Relaxed structures from a DFT study of Si2Cl6 adsorbed on bare NiSi(010), in the setting Pnma, whose b is the shortest axis

They can include metastable forms and reference structures, such as a clean host or a free molecule. Learned potentials proposed many of the starting structures, and made any amorphous part.

A slab (Cl6Ni40Si42), relaxed in r2SCAN+rVV10 with the first 32 atoms held:
88
Lattice="10.1792 0 0 0 11.0949 0 0 0 28" pbc="T T F"
Si 4.181 0.468 5
Si 9.271 0.468 5
Si 1.636 2.305 5
Si 6.726 2.305 5
Ni 5.048 3.819 5
Ni 10.138 3.819 5
Ni 2.503 4.502 5
Ni 7.593 4.502 5
Si 4.181 6.016 5
Si 9.271 6.016 5
Si 1.636 7.853 5
Si 6.726 7.853 5
Ni 5.048 9.367 5
Ni 10.138 9.367 5
Ni 2.503 10.049 5
Ni 7.593 10.049 5
Ni 2.586 1.046 6.674
Ni 7.676 1.046 6.674
Ni 0.041 1.728 6.674
Ni 5.131 1.728 6.674
Si 3.453 3.242 6.674
Si 8.543 3.242 6.674
Si 0.908 5.079 6.674
Si 5.998 5.079 6.674
Ni 2.586 6.593 6.674
Ni 7.676 6.593 6.674
Ni 0.041 7.276 6.674
Ni 5.131 7.276 6.674
Si 3.453 8.79 6.674
Si 8.543 8.79 6.674
Si 0.908 10.627 6.674
Si 5.998 10.627 6.674
Si 4.182 5.855 8.197
Si 9.272 5.85 8.195
Si 1.631 8.018 8.202
Si 6.72 8.02 8.199
Ni 2.473 4.409 8.348
Si 4.17 0.568 8.418
Si 9.255 0.568 8.414
Si 1.627 2.21 8.416
Si 6.711 2.212 8.413
Ni 5.027 3.728 8.376
Ni 10.121 3.726 8.372
Ni 7.56 4.407 8.35
Ni 5.016 9.47 8.38
Ni 10.101 9.471 8.387
Ni 2.489 10.142 8.363
Ni 7.573 10.143 8.369
Ni 2.584 6.612 9.634
Ni 7.671 6.608 9.623
Ni 0.026 7.257 9.634
Ni 5.122 7.258 9.64
Si 0.889 5.155 9.918
Si 5.973 5.156 9.919
Si 3.405 8.716 9.94
Si 8.473 8.713 9.953
Ni 2.554 1.111 10.236
Ni 7.635 1.113 10.225
Ni 0.007 1.683 10.225
Ni 5.09 1.673 10.237
Si 3.482 3.328 10.171
Si 8.581 3.33 10.171
Si 1.012 10.534 10.179
Si 6.098 10.519 10.205
Ni 2.466 4.951 11.539
Ni 7.557 4.952 11.533
Ni 5.014 8.92 11.516
Ni 10.108 8.929 11.492
Si 9.227 11.079 11.506
Si 1.595 2.761 11.645
Si 6.672 2.769 11.615
Ni 4.972 4.191 11.613
Ni 10.071 4.184 11.611
Si 4.27 6.417 11.607
Si 9.37 6.403 11.592
Si 1.711 7.415 11.594
Si 6.791 7.395 11.585
Si 4.143 11.088 11.571
Ni 2.436 9.645 11.699
Ni 7.533 9.627 11.756
Cl 6.982 10.141 14.204
Cl 1.733 10.652 14.264
Cl 8.793 1.855 14.478
Cl 10.108 7.944 15.088
Si 8.432 0.03 15.3
Si 0.261 9.903 15.481
Cl 7.654 0.269 17.163
Cl 0.915 10.111 17.397

A slab (Cl6Ni40Si42), relaxed in r2SCAN+rVV10 with the first 32 atoms held:
88
Lattice="10.1792 0 0 0 11.0949 0 0 0 28" pbc="T T F"
Si 4.181 0.468 5
Si 9.271 0.468 5
Si 1.636 2.305 5
Si 6.726 2.305 5
Ni 5.048 3.819 5
Ni 10.138 3.819 5
Ni 2.503 4.502 5
Ni 7.593 4.502 5
Si 4.181 6.016 5
Si 9.271 6.016 5
Si 1.636 7.853 5
Si 6.726 7.853 5
Ni 5.048 9.367 5
Ni 10.138 9.367 5
Ni 2.503 10.049 5
Ni 7.593 10.049 5
Ni 2.586 1.046 6.674
Ni 7.676 1.046 6.674
Ni 0.041 1.728 6.674
Ni 5.131 1.728 6.674
Si 3.453 3.242 6.674
Si 8.543 3.242 6.674
Si 0.908 5.079 6.674
Si 5.998 5.079 6.674
Ni 2.586 6.593 6.674
Ni 7.676 6.593 6.674
Ni 0.041 7.276 6.674
Ni 5.131 7.276 6.674
Si 3.453 8.79 6.674
Si 8.543 8.79 6.674
Si 0.908 10.627 6.674
Si 5.998 10.627 6.674
Si 4.18 5.859 8.201
Si 9.273 5.857 8.2
Si 1.63 8.012 8.205
Si 6.725 8.015 8.202
Ni 7.562 4.408 8.349
Si 4.172 0.562 8.418
Si 9.251 0.564 8.417
Si 1.623 2.212 8.414
Si 6.712 2.21 8.415
Ni 5.029 3.73 8.368
Ni 10.12 3.73 8.375
Ni 2.473 4.41 8.357
Ni 5.021 9.463 8.366
Ni 10.098 9.464 8.371
Ni 2.487 10.14 8.365
Ni 7.572 10.139 8.369
Ni 2.584 6.612 9.649
Ni 7.673 6.608 9.632
Ni 0.026 7.264 9.649
Ni 5.129 7.254 9.645
Si 0.88 5.163 9.924
Si 5.975 5.151 9.921
Si 3.423 8.712 9.919
Si 8.483 8.723 9.961
Ni 2.55 1.099 10.227
Ni 7.632 1.105 10.231
Ni 0 1.683 10.223
Ni 5.093 1.668 10.234
Si 3.501 3.321 10.163
Si 8.57 3.327 10.167
Si 0.968 10.546 10.162
Si 6.073 10.522 10.198
Ni 2.469 4.934 11.525
Ni 7.555 4.945 11.535
Ni 5.003 8.919 11.523
Ni 10.11 8.942 11.518
Si 4.135 0.009 11.604
Si 9.228 0.01 11.563
Si 1.594 2.764 11.597
Si 6.671 2.759 11.625
Ni 4.975 4.189 11.618
Ni 10.063 4.177 11.611
Si 4.267 6.412 11.608
Si 9.367 6.402 11.601
Si 6.794 7.412 11.584
Si 1.726 7.453 11.608
Ni 2.435 9.677 11.625
Ni 7.523 9.646 11.736
Cl 6.886 10.248 14.165
Cl 1.453 0.417 14.426
Cl 8.94 2.402 14.478
Cl 9.505 8.377 15.078
Si 9.894 0.854 15.397
Si 8.472 10.072 15.481
Cl 0.166 1.394 17.306
Cl 7.655 9.96 17.338

A slab (Cl6Ni40Si42), relaxed in r2SCAN+rVV10 with the first 32 atoms held:
88
Lattice="10.1792 0 0 0 11.0949 0 0 0 28" pbc="T T F"
Si 4.181 0.468 5
Si 9.271 0.468 5
Si 1.636 2.305 5
Si 6.726 2.305 5
Ni 5.048 3.819 5
Ni 10.138 3.819 5
Ni 2.503 4.502 5
Ni 7.593 4.502 5
Si 4.181 6.016 5
Si 9.271 6.016 5
Si 1.636 7.853 5
Si 6.726 7.853 5
Ni 5.048 9.367 5
Ni 10.138 9.367 5
Ni 2.503 10.049 5
Ni 7.593 10.049 5
Ni 2.586 1.046 6.674
Ni 7.676 1.046 6.674
Ni 0.041 1.728 6.674
Ni 5.131 1.728 6.674
Si 3.453 3.242 6.674
Si 8.543 3.242 6.674
Si 0.908 5.079 6.674
Si 5.998 5.079 6.674
Ni 2.586 6.593 6.674
Ni 7.676 6.593 6.674
Ni 0.041 7.276 6.674
Ni 5.131 7.276 6.674
Si 3.453 8.79 6.674
Si 8.543 8.79 6.674
Si 0.908 10.627 6.674
Si 5.998 10.627 6.674
Si 4.183 5.858 8.201
Si 9.27 5.859 8.203
Si 1.636 8.014 8.203
Si 6.72 8.011 8.206
Ni 2.472 4.41 8.347
Si 4.162 0.565 8.417
Si 9.262 0.562 8.418
Si 1.623 2.21 8.416
Si 6.713 2.212 8.415
Ni 5.031 3.731 8.376
Ni 10.12 3.73 8.368
Ni 7.563 4.41 8.357
Ni 5.009 9.465 8.371
Ni 10.111 9.463 8.368
Ni 2.482 10.139 8.37
Ni 7.578 10.14 8.366
Ni 2.584 6.609 9.636
Ni 0.041 7.254 9.647
Ni 5.116 7.265 9.65
Ni 7.674 6.612 9.65
Si 0.888 5.149 9.922
Si 5.971 5.163 9.924
Si 8.514 8.711 9.92
Si 3.393 8.724 9.963
Ni 2.543 1.107 10.234
Ni 7.64 1.099 10.227
Ni 0.005 1.669 10.235
Ni 5.088 1.683 10.225
Si 3.478 3.329 10.167
Si 8.593 3.322 10.165
Si 0.989 10.522 10.201
Si 6.058 10.546 10.163
Ni 2.466 4.946 11.54
Ni 7.559 4.934 11.526
Ni 5.02 8.942 11.519
Ni 10.095 8.921 11.525
Si 4.139 0.008 11.563
Si 9.227 0.009 11.601
Si 1.584 2.759 11.632
Si 6.684 2.764 11.596
Ni 4.974 4.177 11.611
Ni 10.066 4.189 11.621
Si 4.28 6.402 11.602
Si 9.357 6.412 11.61
Si 1.704 7.41 11.589
Si 6.817 7.453 11.611
Ni 7.525 9.677 11.626
Ni 2.435 9.645 11.742
Cl 1.815 10.251 14.183
Cl 6.57 0.396 14.422
Cl 3.888 2.392 14.513
Cl 4.426 8.355 15.077
Si 4.841 0.831 15.411
Si 3.408 10.058 15.489
Cl 5.311 1.35 17.32
Cl 2.598 9.946 17.35

A slab (Cl6Ni40Si42), relaxed in r2SCAN+rVV10 with the first 32 atoms held:
88
Lattice="10.1792 0 0 0 11.0949 0 0 0 28" pbc="T T F"
Si 4.181 0.468 5
Si 9.271 0.468 5
Si 1.636 2.305 5
Si 6.726 2.305 5
Ni 5.048 3.819 5
Ni 10.138 3.819 5
Ni 2.503 4.502 5
Ni 7.593 4.502 5
Si 4.181 6.016 5
Si 9.271 6.016 5
Si 1.636 7.853 5
Si 6.726 7.853 5
Ni 5.048 9.367 5
Ni 10.138 9.367 5
Ni 2.503 10.049 5
Ni 7.593 10.049 5
Ni 2.586 1.046 6.674
Ni 7.676 1.046 6.674
Ni 0.041 1.728 6.674
Ni 5.131 1.728 6.674
Si 3.453 3.242 6.674
Si 8.543 3.242 6.674
Si 0.908 5.079 6.674
Si 5.998 5.079 6.674
Ni 2.586 6.593 6.674
Ni 7.676 6.593 6.674
Ni 0.041 7.276 6.674
Ni 5.131 7.276 6.674
Si 3.453 8.79 6.674
Si 8.543 8.79 6.674
Si 0.908 10.627 6.674
Si 5.998 10.627 6.674
Si 9.258 0.421 8.299
Si 4.209 0.458 8.323
Si 6.695 2.33 8.315
Si 1.644 2.376 8.274
Si 9.248 6.028 8.346
Si 1.628 7.842 8.349
Ni 5.045 9.355 8.347
Ni 2.502 10.046 8.303
Ni 5.035 3.841 8.352
Ni 10.118 3.844 8.352
Ni 2.511 4.539 8.362
Ni 7.566 4.514 8.396
Si 4.191 6.046 8.364
Si 6.713 7.824 8.363
Ni 10.111 9.33 8.355
Ni 7.572 10.014 8.37
Ni 7.674 1.046 9.928
Ni 2.591 1.069 9.858
Ni 0.079 1.725 9.88
Si 0.936 10.659 9.92
Si 3.492 3.238 10.027
Si 8.541 3.161 9.984
Si 0.923 5.095 10.027
Si 3.47 8.814 10.009
Si 5.965 10.664 10.01
Ni 5.134 1.735 10.055
Si 5.946 5.092 10.088
Ni 2.58 6.626 10.058
Ni 7.655 6.591 10.088
Ni 0.007 7.236 10.062
Ni 5.123 7.269 10.095
Si 8.502 8.738 10.074
Si 9.364 0.421 11.484
Ni 10.14 3.726 11.476
Ni 2.447 4.428 11.526
Si 1.633 8.019 11.545
Ni 10.119 9.425 11.467
Ni 2.438 10.123 11.504
Ni 7.56 10.133 11.49
Si 4.073 0.524 11.65
Si 1.704 2.252 11.631
Si 6.731 2.28 11.627
Ni 7.54 4.386 11.579
Si 9.245 5.804 11.63
Ni 4.94 9.491 11.555
Ni 5.004 3.866 11.7
Si 4.074 5.989 11.689
Si 6.676 8.037 11.684
Cl 6.949 1.143 13.428
Cl 4.077 6.913 13.633
Si 6.947 4.612 13.69
Cl 9.296 6.923 13.692
Si 7.025 6.975 13.762
Cl 5.061 3.791 14.241
Cl 8.181 3.944 15.207
Cl 6.794 8.116 15.452

A slab (Cl6Ni40Si42), relaxed in rev-vdW-DF2 with the first 32 atoms held:
88
Lattice="10.2708 0 0 0 11.1947 0 0 0 28.252" pbc="T T F"
Si 4.219 0.472 5.045
Si 9.354 0.472 5.045
Si 1.651 2.326 5.045
Si 6.787 2.326 5.045
Ni 5.093 3.853 5.045
Ni 10.229 3.853 5.045
Ni 2.526 4.543 5.045
Ni 7.661 4.543 5.045
Si 4.219 6.07 5.045
Si 9.354 6.07 5.045
Si 1.651 7.924 5.045
Si 6.787 7.924 5.045
Ni 5.093 9.451 5.045
Ni 10.229 9.451 5.045
Ni 2.526 10.139 5.045
Ni 7.661 10.139 5.045
Ni 2.609 1.055 6.734
Ni 7.745 1.055 6.734
Ni 0.041 1.744 6.734
Ni 5.177 1.744 6.734
Si 3.484 3.271 6.734
Si 8.62 3.271 6.734
Si 0.916 5.125 6.734
Si 6.052 5.125 6.734
Ni 2.609 6.652 6.734
Ni 7.745 6.652 6.734
Ni 0.041 7.341 6.734
Ni 5.177 7.341 6.734
Si 3.484 8.869 6.734
Si 8.62 8.869 6.734
Si 0.916 10.723 6.734
Si 6.052 10.723 6.734
Si 4.209 5.931 8.288
Si 9.345 5.929 8.288
Si 1.635 8.064 8.292
Si 6.773 8.066 8.289
Ni 5.071 3.774 8.442
Ni 10.209 3.774 8.439
Ni 2.496 4.455 8.418
Ni 7.63 4.453 8.421
Ni 5.064 9.545 8.437
Ni 10.193 9.545 8.442
Ni 2.507 10.22 8.43
Ni 7.639 10.22 8.435
Si 4.191 0.566 8.487
Si 9.322 0.566 8.485
Si 1.624 2.234 8.486
Si 6.756 2.234 8.485
Ni 2.607 6.676 9.767
Ni 7.741 6.674 9.759
Ni 0.028 7.319 9.772
Ni 5.171 7.318 9.77
Si 0.91 5.189 10.005
Si 6.04 5.19 10.006
Si 3.461 8.806 10.014
Si 8.576 8.807 10.032
Si 3.51 3.349 10.241
Si 8.651 3.351 10.241
Si 0.989 10.643 10.239
Ni 2.573 1.11 10.307
Ni 7.699 1.111 10.302
Ni 0.004 1.704 10.295
Ni 5.132 1.692 10.307
Si 6.121 10.629 10.263
Ni 2.49 4.941 11.643
Ni 7.625 4.947 11.639
Ni 5.056 9.05 11.629
Ni 10.199 9.067 11.609
Si 4.18 0.049 11.715
Si 9.319 0.05 11.662
Si 6.732 2.749 11.726
Ni 5.023 4.187 11.698
Ni 10.169 4.176 11.695
Si 4.312 6.416 11.731
Si 9.461 6.397 11.723
Si 6.865 7.539 11.717
Si 1.737 7.558 11.722
Ni 2.465 9.792 11.74
Si 1.611 2.738 11.754
Ni 7.602 9.782 11.797
Cl 6.972 10.372 14.375
Cl 1.62 10.993 14.485
Cl 8.75 2.024 14.643
Cl 10.118 8.217 15.195
Si 8.397 0.191 15.494
Si 0.154 10.178 15.68
Cl 7.601 0.454 17.361
Cl 0.79 10.309 17.623

A slab (Cl6Ni40Si42), relaxed in vdW-DF2 with the first 32 atoms held:
88
Lattice="10.5823 0 0 0 11.5342 0 0 0 29.1088" pbc="T T F"
Si 4.347 0.486 5.198
Si 9.638 0.486 5.198
Si 1.701 2.396 5.198
Si 6.992 2.396 5.198
Ni 5.248 3.97 5.198
Ni 10.54 3.97 5.198
Ni 2.602 4.68 5.198
Ni 7.894 4.68 5.198
Si 4.347 6.254 5.198
Si 9.638 6.254 5.198
Si 1.701 8.164 5.198
Si 6.992 8.164 5.198
Ni 5.248 9.738 5.198
Ni 10.54 9.738 5.198
Ni 2.602 10.447 5.198
Ni 7.894 10.447 5.198
Ni 2.688 1.087 6.938
Ni 7.98 1.087 6.938
Ni 0.043 1.796 6.938
Ni 5.334 1.796 6.938
Si 3.59 3.37 6.938
Si 8.881 3.37 6.938
Si 0.944 5.28 6.938
Si 6.236 5.28 6.938
Ni 2.688 6.854 6.938
Ni 7.98 6.854 6.938
Ni 0.043 7.564 6.938
Ni 5.334 7.564 6.938
Si 3.59 9.138 6.938
Si 8.881 9.138 6.938
Si 0.944 11.048 6.938
Si 6.236 11.048 6.938
Si 4.309 0.468 8.647
Si 9.598 0.468 8.648
Si 1.667 2.417 8.648
Si 6.955 2.416 8.649
Si 4.312 6.229 8.642
Si 9.602 6.23 8.645
Si 1.662 8.188 8.643
Si 6.955 8.186 8.645
Ni 5.25 3.999 8.665
Ni 10.543 3.998 8.664
Ni 2.605 4.649 8.662
Ni 7.896 4.648 8.666
Ni 5.25 9.769 8.664
Ni 10.541 9.77 8.667
Ni 2.605 10.419 8.662
Ni 7.896 10.418 8.667
Ni 2.657 1.141 10.387
Ni 7.939 1.142 10.392
Ni 0.011 1.747 10.376
Ni 5.294 1.745 10.383
Si 3.608 3.333 10.401
Si 8.908 3.334 10.402
Si 0.967 5.322 10.394
Si 6.253 5.325 10.396
Ni 2.656 6.904 10.361
Ni 7.944 6.903 10.371
Ni 0.009 7.508 10.376
Ni 5.299 7.512 10.371
Si 3.613 9.095 10.394
Si 8.898 9.085 10.394
Si 0.977 11.087 10.4
Si 6.249 11.09 10.402
Ni 5.217 4.008 11.931
Ni 10.521 4.002 11.93
Ni 2.58 4.666 11.932
Ni 7.871 4.666 11.925
Ni 10.521 9.746 11.913
Ni 5.223 9.756 11.93
Ni 2.584 10.411 11.934
Ni 7.866 10.412 11.918
Si 9.622 0.35 12.024
Si 4.328 0.366 12.079
Si 1.688 2.524 12.073
Si 6.961 2.533 12.052
Si 9.625 6.142 12.077
Si 4.329 6.152 12.073
Si 1.697 8.264 12.062
Si 6.972 8.268 12.072
Cl 9.305 2.431 15.41
Cl 9.873 8.895 15.432
Cl 1.561 11.405 15.448
Cl 7.031 11.462 15.407
Si 8.692 0.703 16.382
Si 10.469 10.632 16.399
Cl 8.165 1.18 18.326
Cl 0.384 10.169 18.354

A slab (Cl6Ni40Si42), relaxed in rev-vdW-DF2 with the first 32 atoms held:
88
Lattice="10.2708 0 0 0 11.1947 0 0 0 28.252" pbc="T T F"
Si 4.219 0.472 5.045
Si 9.354 0.472 5.045
Si 1.651 2.326 5.045
Si 6.787 2.326 5.045
Ni 5.093 3.853 5.045
Ni 10.229 3.853 5.045
Ni 2.526 4.543 5.045
Ni 7.661 4.543 5.045
Si 4.219 6.07 5.045
Si 9.354 6.07 5.045
Si 1.651 7.924 5.045
Si 6.787 7.924 5.045
Ni 5.093 9.451 5.045
Ni 10.229 9.451 5.045
Ni 2.526 10.139 5.045
Ni 7.661 10.139 5.045
Ni 2.609 1.055 6.734
Ni 7.745 1.055 6.734
Ni 0.041 1.744 6.734
Ni 5.177 1.744 6.734
Si 3.484 3.271 6.734
Si 8.62 3.271 6.734
Si 0.916 5.125 6.734
Si 6.052 5.125 6.734
Ni 2.609 6.652 6.734
Ni 7.745 6.652 6.734
Ni 0.041 7.341 6.734
Ni 5.177 7.341 6.734
Si 3.484 8.869 6.734
Si 8.62 8.869 6.734
Si 0.916 10.723 6.734
Si 6.052 10.723 6.734
Si 9.333 0.43 8.373
Si 4.228 0.471 8.4
Si 6.742 2.345 8.388
Si 1.646 2.385 8.354
Ni 5.077 3.876 8.422
Ni 10.206 3.879 8.423
Ni 2.53 4.573 8.431
Si 4.214 6.101 8.432
Si 9.319 6.083 8.415
Si 1.631 7.912 8.42
Si 6.761 7.895 8.434
Ni 5.084 9.443 8.416
Ni 10.202 9.421 8.425
Ni 2.519 10.137 8.377
Ni 7.639 10.103 8.44
Ni 7.631 4.55 8.47
Ni 2.609 1.086 9.965
Ni 7.74 1.056 10.011
Ni 0.074 1.736 9.978
Si 0.95 10.75 10.016
Ni 5.17 1.747 10.144
Si 8.625 3.192 10.069
Si 3.525 3.274 10.113
Si 0.94 5.141 10.104
Ni 2.601 6.692 10.138
Ni 0.011 7.3 10.137
Si 3.5 8.892 10.091
Si 6.025 10.758 10.084
Si 6.007 5.136 10.163
Ni 7.721 6.653 10.165
Ni 5.165 7.33 10.17
Si 8.595 8.819 10.151
Si 9.429 0.42 11.602
Ni 10.224 3.781 11.574
Ni 2.466 4.478 11.625
Ni 10.211 9.507 11.573
Ni 4.992 9.569 11.64
Ni 2.466 10.197 11.607
Ni 7.624 10.21 11.58
Si 1.695 2.297 11.736
Si 6.777 2.308 11.716
Ni 7.606 4.429 11.672
Si 9.315 5.876 11.725
Si 1.641 8.071 11.673
Si 4.121 0.509 11.762
Ni 5.045 3.907 11.793
Si 4.109 6.044 11.778
Si 6.73 8.099 11.768
Cl 7.015 1.163 13.529
Cl 4.165 6.988 13.744
Si 7.017 4.659 13.799
Cl 9.361 6.992 13.786
Si 7.035 7.039 13.868
Cl 5.111 3.829 14.341
Cl 8.247 3.999 15.342
Cl 6.852 8.199 15.575

A slab (Cl6Ni40Si42), relaxed in vdW-DF2 with the first 32 atoms held:
88
Lattice="10.5823 0 0 0 11.5342 0 0 0 29.1088" pbc="T T F"
Si 4.347 0.486 5.198
Si 9.638 0.486 5.198
Si 1.701 2.396 5.198
Si 6.992 2.396 5.198
Ni 5.248 3.97 5.198
Ni 10.54 3.97 5.198
Ni 2.602 4.68 5.198
Ni 7.894 4.68 5.198
Si 4.347 6.254 5.198
Si 9.638 6.254 5.198
Si 1.701 8.164 5.198
Si 6.992 8.164 5.198
Ni 5.248 9.738 5.198
Ni 10.54 9.738 5.198
Ni 2.602 10.447 5.198
Ni 7.894 10.447 5.198
Ni 2.688 1.087 6.938
Ni 7.98 1.087 6.938
Ni 0.043 1.796 6.938
Ni 5.334 1.796 6.938
Si 3.59 3.37 6.938
Si 8.881 3.37 6.938
Si 0.944 5.28 6.938
Si 6.236 5.28 6.938
Ni 2.688 6.854 6.938
Ni 7.98 6.854 6.938
Ni 0.043 7.564 6.938
Ni 5.334 7.564 6.938
Si 3.59 9.138 6.938
Si 8.881 9.138 6.938
Si 0.944 11.048 6.938
Si 6.236 11.048 6.938
Si 4.344 0.475 8.65
Si 9.592 0.454 8.632
Si 1.664 2.448 8.602
Si 6.942 2.425 8.635
Si 9.593 6.23 8.626
Si 1.678 8.181 8.644
Ni 5.261 4.02 8.698
Ni 10.529 4.007 8.656
Ni 7.889 4.647 8.706
Ni 2.631 4.675 8.657
Si 4.346 6.266 8.679
Si 6.944 8.167 8.655
Ni 5.254 9.762 8.658
Ni 10.539 9.751 8.659
Ni 2.612 10.419 8.651
Ni 7.893 10.398 8.691
Ni 2.66 1.124 10.261
Ni 7.946 1.152 10.346
Ni 0.021 1.766 10.31
Si 0.957 11.111 10.326
Si 3.611 3.296 10.362
Si 8.874 3.315 10.446
Si 1.008 5.312 10.355
Si 6.258 5.337 10.437
Ni 2.681 6.91 10.408
Ni 7.946 6.887 10.4
Ni 0.002 7.502 10.367
Si 8.863 9.046 10.424
Si 3.647 9.099 10.38
Si 6.223 11.125 10.362
Ni 5.317 1.765 10.46
Ni 5.329 7.505 10.511
Ni 2.564 10.452 11.847
Ni 7.858 10.477 11.814
Si 9.65 0.368 11.942
Ni 0.011 3.925 11.85
Ni 5.178 4.037 11.927
Ni 2.559 4.569 11.875
Si 9.634 5.995 11.887
Ni 10.518 9.78 11.86
Ni 5.187 9.854 11.911
Si 1.665 8.322 11.955
Si 4.236 0.444 12.093
Si 1.736 2.397 12.089
Si 6.928 2.492 12.091
Ni 7.822 4.64 12.107
Si 4.191 6.163 12.13
Si 6.945 8.358 12.151
Cl 7.141 1.466 13.975
Cl 4.023 7.021 14.094
Si 7.575 5.126 14.381
Si 7.539 7.556 14.366
Cl 9.63 8.046 14.545
Cl 5.903 4.436 15.477
Cl 9.235 4.488 15.533
Cl 6.618 8.661 15.89
